Relaxed structures from a DFT study of an adlayer of atomic Br on Si-terminated tetragonal WSi2(112)

They can include metastable forms and reference structures, such as a clean host or a free molecule. Learned potentials proposed many of the starting structures, and made any amorphous part.

A slab (Br12Si60W24), relaxed in rev-vdW-DF2 with the first 48 atoms held:
96
Lattice="12.8777 0 0 -3.2607 9.6582 0 0 0 25" pbc="T T F"
Si 3.079 3.092 6
Si 9.518 3.092 6
Si -0.154 6.311 6
Si 6.285 6.311 6
Si 3.051 9.531 6
Si 9.49 9.531 6
Si 5.51 2.3 6.67
Si 11.949 2.3 6.67
Si 2.276 5.519 6.67
Si 8.715 5.519 6.67
Si -0.957 8.739 6.67
Si 5.482 8.739 6.67
W 1.479 1.485 7.322
W 7.918 1.485 7.322
W 4.685 4.705 7.322
W 11.124 4.705 7.322
W 1.451 7.924 7.322
W 7.89 7.924 7.322
Si 3.887 0.671 7.973
Si 10.326 0.671 7.973
Si 0.654 3.89 7.973
Si 7.093 3.89 7.973
Si 3.86 7.109 7.973
Si 10.299 7.109 7.973
Si 3.085 3.098 8.643
Si 9.524 3.098 8.643
Si -0.148 6.317 8.643
Si 6.29 6.317 8.643
Si 3.057 9.537 8.643
Si 9.496 9.537 8.643
W 5.493 2.283 9.294
W 11.932 2.283 9.294
W 2.26 5.503 9.294
W 8.699 5.503 9.294
W -0.973 8.722 9.294
W 5.465 8.722 9.294
Si 1.462 1.468 9.946
Si 7.901 1.468 9.946
Si 4.668 4.688 9.946
Si 11.107 4.688 9.946
Si 1.435 7.907 9.946
Si 7.874 7.907 9.946
Si 3.893 0.676 10.616
Si 10.332 0.676 10.616
Si 0.66 3.896 10.616
Si 7.099 3.896 10.616
Si 3.866 7.115 10.616
Si 10.304 7.115 10.616
W 6.276 6.305 11.223
W 3.079 3.089 11.272
W 9.52 3.066 11.261
W -0.179 6.321 11.26
W 3.047 9.523 11.254
W 9.485 9.53 11.261
Si 5.467 2.304 11.903
Si 2.276 5.487 11.901
Si 8.658 5.508 11.92
Si 5.49 8.679 11.924
Si 11.961 2.23 12.114
Si -1.03 8.752 12.103
Si 4.678 4.704 12.534
Si 7.888 7.918 12.475
Si 1.501 1.508 12.606
Si 7.876 1.456 12.716
Si 11.103 4.654 12.672
Si 1.437 7.936 12.66
W 7.082 3.925 13.144
W 3.978 0.743 13.211
W 0.727 3.979 13.2
W 3.905 7.112 13.153
W 10.245 7.086 13.234
W 10.306 0.639 13.27
Si 9.436 3.038 13.814
Si -0.113 6.298 13.766
Si 3.041 9.473 13.809
Si 2.771 2.797 14.21
Si 5.733 5.732 14.434
Si 5.864 2.181 14.517
Si 2.206 5.842 14.538
Si 8.795 8.763 14.532
Si 8.942 5.271 14.562
Si 5.297 8.892 14.58
Si -1.37 7.656 15.243
Si 11.164 1.675 15.341
Br -0.486 3.73 15.594
Br 0.251 9.345 15.603
Br 0.447 0.656 15.987
Br 7.836 7.824 16.384
Br 2.831 2.909 16.513
Br 5.389 5.384 16.639
Br 6.146 1.965 16.733
Br 1.879 6.213 16.746
Br 4.634 8.788 16.74
Br 8.922 4.693 16.751
Br 10.325 1.631 17.414
Br -1.512 7.13 17.401

A slab (Br12Si60W24), relaxed in rev-vdW-DF2 with the first 48 atoms held:
96
Lattice="12.8777 0 0 -3.2607 9.6582 0 0 0 25" pbc="T T F"
Si 3.079 3.092 6
Si 9.518 3.092 6
Si -0.154 6.311 6
Si 6.285 6.311 6
Si 3.051 9.531 6
Si 9.49 9.531 6
Si 5.51 2.3 6.67
Si 11.949 2.3 6.67
Si 2.276 5.519 6.67
Si 8.715 5.519 6.67
Si -0.957 8.739 6.67
Si 5.482 8.739 6.67
W 1.479 1.485 7.322
W 7.918 1.485 7.322
W 4.685 4.705 7.322
W 11.124 4.705 7.322
W 1.451 7.924 7.322
W 7.89 7.924 7.322
Si 3.887 0.671 7.973
Si 10.326 0.671 7.973
Si 0.654 3.89 7.973
Si 7.093 3.89 7.973
Si 3.86 7.109 7.973
Si 10.299 7.109 7.973
Si 3.085 3.098 8.643
Si 9.524 3.098 8.643
Si -0.148 6.317 8.643
Si 6.29 6.317 8.643
Si 3.057 9.537 8.643
Si 9.496 9.537 8.643
W 5.493 2.283 9.294
W 11.932 2.283 9.294
W 2.26 5.503 9.294
W 8.699 5.503 9.294
W -0.973 8.722 9.294
W 5.465 8.722 9.294
Si 1.462 1.468 9.946
Si 7.901 1.468 9.946
Si 4.668 4.688 9.946
Si 11.107 4.688 9.946
Si 1.435 7.907 9.946
Si 7.874 7.907 9.946
Si 3.893 0.676 10.616
Si 10.332 0.676 10.616
Si 0.66 3.896 10.616
Si 7.099 3.896 10.616
Si 3.866 7.115 10.616
Si 10.304 7.115 10.616
W 6.279 6.312 11.234
W 3.07 3.085 11.255
W 9.519 3.076 11.285
W -0.157 6.314 11.273
W 3.064 9.518 11.268
W 9.473 9.535 11.255
Si 5.486 2.305 11.902
Si 11.882 2.341 11.879
Si 2.284 5.489 11.901
Si 8.696 5.521 11.905
Si 5.464 8.693 11.974
Si -0.998 8.726 12.082
Si 7.938 7.915 12.534
Si 1.624 1.462 12.63
Si 4.689 4.718 12.584
Si 7.97 1.493 12.69
Si 1.483 7.945 12.67
Si 11.14 4.7 12.772
W 7.083 3.947 13.115
W 3.954 0.732 13.196
W 0.7 3.924 13.203
W 3.902 7.04 13.178
W 10.261 7.121 13.225
W 10.373 0.586 13.259
Si 6.271 0.204 13.772
Si 0.095 6.26 13.801
Si 9.403 3.341 13.874
Si -0.276 1.69 14.038
Si 3.031 2.901 14.434
Si 5.986 5.893 14.407
Si 2.592 5.298 14.491
Si 8.621 5.656 14.544
Si 9.304 9.093 14.482
Si 5.533 2.541 14.554
Si 6.348 8.236 14.583
Si -1.258 7.449 15.262
Br 3.503 8.419 15.451
Br 0.094 9.334 15.549
Br 9.637 1.755 15.585
Br -0.348 3.463 15.649
Br 5.335 5.287 16.523
Br 1.986 5.827 16.633
Br 6.112 1.923 16.686
Br 2.655 2.537 16.697
Br 8.737 5.189 16.759
Br 9.561 9.483 16.761
Br 6.425 8.43 16.882
Br -1.159 6.763 17.383

A slab (Br12Si60W24), relaxed in rev-vdW-DF2 with the first 48 atoms held:
96
Lattice="12.8777 0 0 -3.2607 9.6582 0 0 0 25" pbc="T T F"
Si 3.079 3.092 6
Si 9.518 3.092 6
Si -0.154 6.311 6
Si 6.285 6.311 6
Si 3.051 9.531 6
Si 9.49 9.531 6
Si 5.51 2.3 6.67
Si 11.949 2.3 6.67
Si 2.276 5.519 6.67
Si 8.715 5.519 6.67
Si -0.957 8.739 6.67
Si 5.482 8.739 6.67
W 1.479 1.485 7.322
W 7.918 1.485 7.322
W 4.685 4.705 7.322
W 11.124 4.705 7.322
W 1.451 7.924 7.322
W 7.89 7.924 7.322
Si 3.887 0.671 7.973
Si 10.326 0.671 7.973
Si 0.654 3.89 7.973
Si 7.093 3.89 7.973
Si 3.86 7.109 7.973
Si 10.299 7.109 7.973
Si 3.085 3.098 8.643
Si 9.524 3.098 8.643
Si -0.148 6.317 8.643
Si 6.29 6.317 8.643
Si 3.057 9.537 8.643
Si 9.496 9.537 8.643
W 5.493 2.283 9.294
W 11.932 2.283 9.294
W 2.26 5.503 9.294
W 8.699 5.503 9.294
W -0.973 8.722 9.294
W 5.465 8.722 9.294
Si 1.462 1.468 9.946
Si 7.901 1.468 9.946
Si 4.668 4.688 9.946
Si 11.107 4.688 9.946
Si 1.435 7.907 9.946
Si 7.874 7.907 9.946
Si 3.893 0.676 10.616
Si 10.332 0.676 10.616
Si 0.66 3.896 10.616
Si 7.099 3.896 10.616
Si 3.866 7.115 10.616
Si 10.304 7.115 10.616
W -0.157 6.312 11.236
W 3.047 9.518 11.241
W 9.478 9.525 11.226
W 3.086 3.089 11.266
W 9.52 3.081 11.308
W 6.26 6.328 11.252
Si 2.248 5.524 11.908
Si 8.717 5.539 11.88
Si -0.958 8.712 11.899
Si 5.441 8.723 11.973
Si 5.488 2.263 12.073
Si 11.912 2.273 12.055
Si 7.856 1.571 12.643
Si 1.428 7.937 12.578
Si 1.472 1.495 12.674
Si 4.676 4.723 12.694
Si 11.217 4.74 12.688
Si 7.859 7.922 12.659
W 10.329 7.148 13.118
W 3.867 0.649 13.196
W 0.714 3.919 13.16
W 7.141 3.985 13.157
W 3.781 7.148 13.234
W 10.343 0.641 13.29
Si 3.051 3.252 13.814
Si 9.474 3.395 13.833
Si 6.392 6.283 13.784
Si 9.522 9.503 13.793
Si -0.46 6.179 14.321
Si 4.777 9.597 14.396
Si 2.001 5.754 14.484
Si 8.681 5.848 14.541
Si -1.113 8.971 14.541
Si 2.453 9.095 14.454
Si 4.428 1.961 15.205
Si 10.89 2.226 15.233
Br 0.256 2.776 15.496
Br 6.41 3.184 15.545
Br 5.068 6.684 15.611
Br 7.965 9.185 15.722
Br -1.014 5.738 16.499
Br 1.894 8.471 16.583
Br 8.172 0.245 16.681
Br 2.389 5.133 16.662
Br 8.338 5.779 16.795
Br -1.596 9.112 16.756
Br 3.876 2.05 17.367
Br 10.353 2.643 17.375

A slab (Br13Si60W24), relaxed in rev-vdW-DF2 with the first 48 atoms held:
97
Lattice="12.8777 0 0 -3.2607 9.6582 0 0 0 25" pbc="T T F"
Si 3.079 3.092 6
Si 9.518 3.092 6
Si -0.154 6.311 6
Si 6.285 6.311 6
Si 3.051 9.531 6
Si 9.49 9.531 6
Si 5.51 2.3 6.67
Si 11.949 2.3 6.67
Si 2.276 5.519 6.67
Si 8.715 5.519 6.67
Si -0.957 8.739 6.67
Si 5.482 8.739 6.67
W 1.479 1.485 7.322
W 7.918 1.485 7.322
W 4.685 4.705 7.322
W 11.124 4.705 7.322
W 1.451 7.924 7.322
W 7.89 7.924 7.322
Si 3.887 0.671 7.973
Si 10.326 0.671 7.973
Si 0.654 3.89 7.973
Si 7.093 3.89 7.973
Si 3.86 7.109 7.973
Si 10.299 7.109 7.973
Si 3.085 3.098 8.643
Si 9.524 3.098 8.643
Si -0.148 6.317 8.643
Si 6.29 6.317 8.643
Si 3.057 9.537 8.643
Si 9.496 9.537 8.643
W 5.493 2.283 9.294
W 11.932 2.283 9.294
W 2.26 5.503 9.294
W 8.699 5.503 9.294
W -0.973 8.722 9.294
W 5.465 8.722 9.294
Si 1.462 1.468 9.946
Si 7.901 1.468 9.946
Si 4.668 4.688 9.946
Si 11.107 4.688 9.946
Si 1.435 7.907 9.946
Si 7.874 7.907 9.946
Si 3.893 0.676 10.616
Si 10.332 0.676 10.616
Si 0.66 3.896 10.616
Si 7.099 3.896 10.616
Si 3.866 7.115 10.616
Si 10.304 7.115 10.616
W -0.155 6.302 11.212
W 3.055 9.532 11.241
W 9.489 9.536 11.237
W 9.53 3.07 11.318
W 6.289 6.323 11.281
W 3.079 3.098 11.37
Si -0.967 8.739 11.904
Si 5.456 8.747 11.901
Si 11.925 2.248 11.98
Si 5.502 2.252 11.995
Si 2.227 5.532 11.997
Si 8.703 5.527 12.005
Si 11.146 4.73 12.517
Si 1.604 1.404 12.621
Si 7.975 1.453 12.586
Si 7.966 7.942 12.611
Si 4.696 4.689 12.716
Si 1.495 7.949 12.678
W 7.099 3.868 13.149
W 10.398 7.14 13.139
W 3.946 0.582 13.169
W 10.385 0.574 13.212
W 0.562 3.883 13.194
W 3.867 7.228 13.223
Si -0.028 6.333 13.746
Si 6.093 6.454 13.736
Si 9.418 3.463 13.899
Si 2.858 3.754 14.049
Si 0.072 1.598 14.437
Si -0.718 8.547 14.508
Si 5.348 8.895 14.494
Si 9.196 8.93 14.463
Si 2.749 9.332 14.498
Si 6.588 2.042 14.747
Si 10.208 5.471 14.987
Br 7.324 5.495 15.331
Si 3.339 5.799 15.307
Br 3.738 2.009 15.384
Br 10.126 1.877 15.53
Br -0.553 4.457 15.578
Br 8.624 8.509 16.61
Br 0.628 1.821 16.685
Br -0.937 8.314 16.735
Br 5.405 8.567 16.729
Br 2.218 9.229 16.725
Br 7.131 2.446 16.932
Br 4.686 4.89 16.925
Br 1.718 6.069 16.865
Br 9.8 5.238 17.285

A slab (Br13Si60W24), relaxed in rev-vdW-DF2 with the first 48 atoms held:
97
Lattice="12.8777 0 0 -3.2607 9.6582 0 0 0 25" pbc="T T F"
Si 3.079 3.092 6
Si 9.518 3.092 6
Si -0.154 6.311 6
Si 6.285 6.311 6
Si 3.051 9.531 6
Si 9.49 9.531 6
Si 5.51 2.3 6.67
Si 11.949 2.3 6.67
Si 2.276 5.519 6.67
Si 8.715 5.519 6.67
Si -0.957 8.739 6.67
Si 5.482 8.739 6.67
W 1.479 1.485 7.322
W 7.918 1.485 7.322
W 4.685 4.705 7.322
W 11.124 4.705 7.322
W 1.451 7.924 7.322
W 7.89 7.924 7.322
Si 3.887 0.671 7.973
Si 10.326 0.671 7.973
Si 0.654 3.89 7.973
Si 7.093 3.89 7.973
Si 3.86 7.109 7.973
Si 10.299 7.109 7.973
Si 3.085 3.098 8.643
Si 9.524 3.098 8.643
Si -0.148 6.317 8.643
Si 6.29 6.317 8.643
Si 3.057 9.537 8.643
Si 9.496 9.537 8.643
W 5.493 2.283 9.294
W 11.932 2.283 9.294
W 2.26 5.503 9.294
W 8.699 5.503 9.294
W -0.973 8.722 9.294
W 5.465 8.722 9.294
Si 1.462 1.468 9.946
Si 7.901 1.468 9.946
Si 4.668 4.688 9.946
Si 11.107 4.688 9.946
Si 1.435 7.907 9.946
Si 7.874 7.907 9.946
Si 3.893 0.676 10.616
Si 10.332 0.676 10.616
Si 0.66 3.896 10.616
Si 7.099 3.896 10.616
Si 3.866 7.115 10.616
Si 10.304 7.115 10.616
W 9.503 9.534 11.235
W 3.075 3.094 11.345
W 9.518 3.094 11.313
W -0.161 6.308 11.265
W 6.284 6.305 11.321
W 3.057 9.526 11.26
Si 5.434 2.33 11.896
Si 5.465 8.7 11.926
Si -0.949 8.753 11.872
Si 11.948 2.229 11.976
Si 2.225 5.55 12.028
Si 8.669 5.546 11.996
Si 8.116 1.398 12.546
Si 1.582 1.454 12.565
Si 4.655 4.671 12.647
Si 11.163 4.725 12.609
Si 7.933 7.958 12.613
Si 1.507 7.923 12.73
W 0.631 3.814 13.12
W 10.326 7.238 13.14
W 3.97 0.614 13.195
W 10.404 0.569 13.187
W 7.061 3.868 13.157
W 3.931 7.191 13.303
Si -0.238 6.632 13.803
Si 9.43 3.585 13.873
Si 6.107 6.056 13.931
Si 6.322 1.51 13.957
Si 2.857 3.855 14.128
Si -1.025 8.885 14.487
Si 5.413 8.9 14.5
Si 9.202 9.213 14.48
Si 0.255 1.883 14.656
Si 2.64 9.03 14.693
Si 9.569 5.727 14.922
Br 3.661 2.033 15.39
Br 10.24 2.045 15.432
Br 0.007 4.994 15.361
Si 3.417 5.824 15.466
Br 6.963 2.97 15.74
Br 7.412 6.371 15.884
Br -0.812 8.502 16.69
Br 5.474 8.857 16.765
Br 8.843 9.03 16.757
Br 0.649 2.349 16.897
Br 2.359 9.628 16.903
Br 4.789 4.901 17.05
Br 10.133 5.234 17.109
Br 2.019 6.421 17.204

A slab (Si60W24), relaxed in rev-vdW-DF2 with the first 48 atoms held:
84
Lattice="12.8777 0 0 -3.2607 9.6582 0 0 0 25" pbc="T T F"
Si 3.079 3.092 6
Si 9.518 3.092 6
Si -0.154 6.311 6
Si 6.285 6.311 6
Si 3.051 9.531 6
Si 9.49 9.531 6
Si 5.51 2.3 6.67
Si 11.949 2.3 6.67
Si 2.276 5.519 6.67
Si 8.715 5.519 6.67
Si -0.957 8.739 6.67
Si 5.482 8.739 6.67
W 1.479 1.485 7.322
W 7.918 1.485 7.322
W 4.685 4.705 7.322
W 11.124 4.705 7.322
W 1.451 7.924 7.322
W 7.89 7.924 7.322
Si 3.887 0.671 7.973
Si 10.326 0.671 7.973
Si 0.654 3.89 7.973
Si 7.093 3.89 7.973
Si 3.86 7.109 7.973
Si 10.299 7.109 7.973
Si 3.085 3.098 8.643
Si 9.524 3.098 8.643
Si -0.148 6.317 8.643
Si 6.29 6.317 8.643
Si 3.057 9.537 8.643
Si 9.496 9.537 8.643
W 5.493 2.283 9.294
W 11.932 2.283 9.294
W 2.26 5.503 9.294
W 8.699 5.503 9.294
W -0.973 8.722 9.294
W 5.465 8.722 9.294
Si 1.462 1.468 9.946
Si 7.901 1.468 9.946
Si 4.668 4.688 9.946
Si 11.107 4.688 9.946
Si 1.435 7.907 9.946
Si 7.874 7.907 9.946
Si 3.893 0.676 10.616
Si 10.332 0.676 10.616
Si 0.66 3.896 10.616
Si 7.099 3.896 10.616
Si 3.866 7.115 10.616
Si 10.304 7.115 10.616
W 3.077 3.09 11.27
W 9.516 3.09 11.27
W -0.156 6.309 11.27
W 6.282 6.309 11.271
W 3.049 9.529 11.27
W 9.489 9.529 11.27
Si 5.505 2.299 11.881
Si 11.943 2.299 11.881
Si 2.271 5.519 11.881
Si 8.71 5.519 11.881
Si -0.962 8.738 11.881
Si 5.477 8.738 11.881
Si 1.465 1.457 12.764
Si 7.903 1.456 12.764
Si 4.671 4.675 12.762
Si 11.109 4.676 12.763
Si 1.437 7.896 12.762
Si 7.876 7.894 12.764
W 3.917 0.704 13.177
W 10.356 0.704 13.177
W 0.684 3.923 13.177
W 7.123 3.923 13.177
W 3.89 7.143 13.177
W 10.329 7.143 13.177
Si 3.088 3.053 13.886
Si 9.526 3.053 13.885
Si -0.146 6.272 13.885
Si 6.293 6.272 13.886
Si 3.059 9.492 13.886
Si 9.499 9.492 13.886
Si -0.736 2.22 14.386
Si 5.702 2.221 14.386
Si 2.472 5.437 14.386
Si 8.907 5.441 14.386
Si -0.763 8.658 14.386
Si 5.678 8.656 14.386
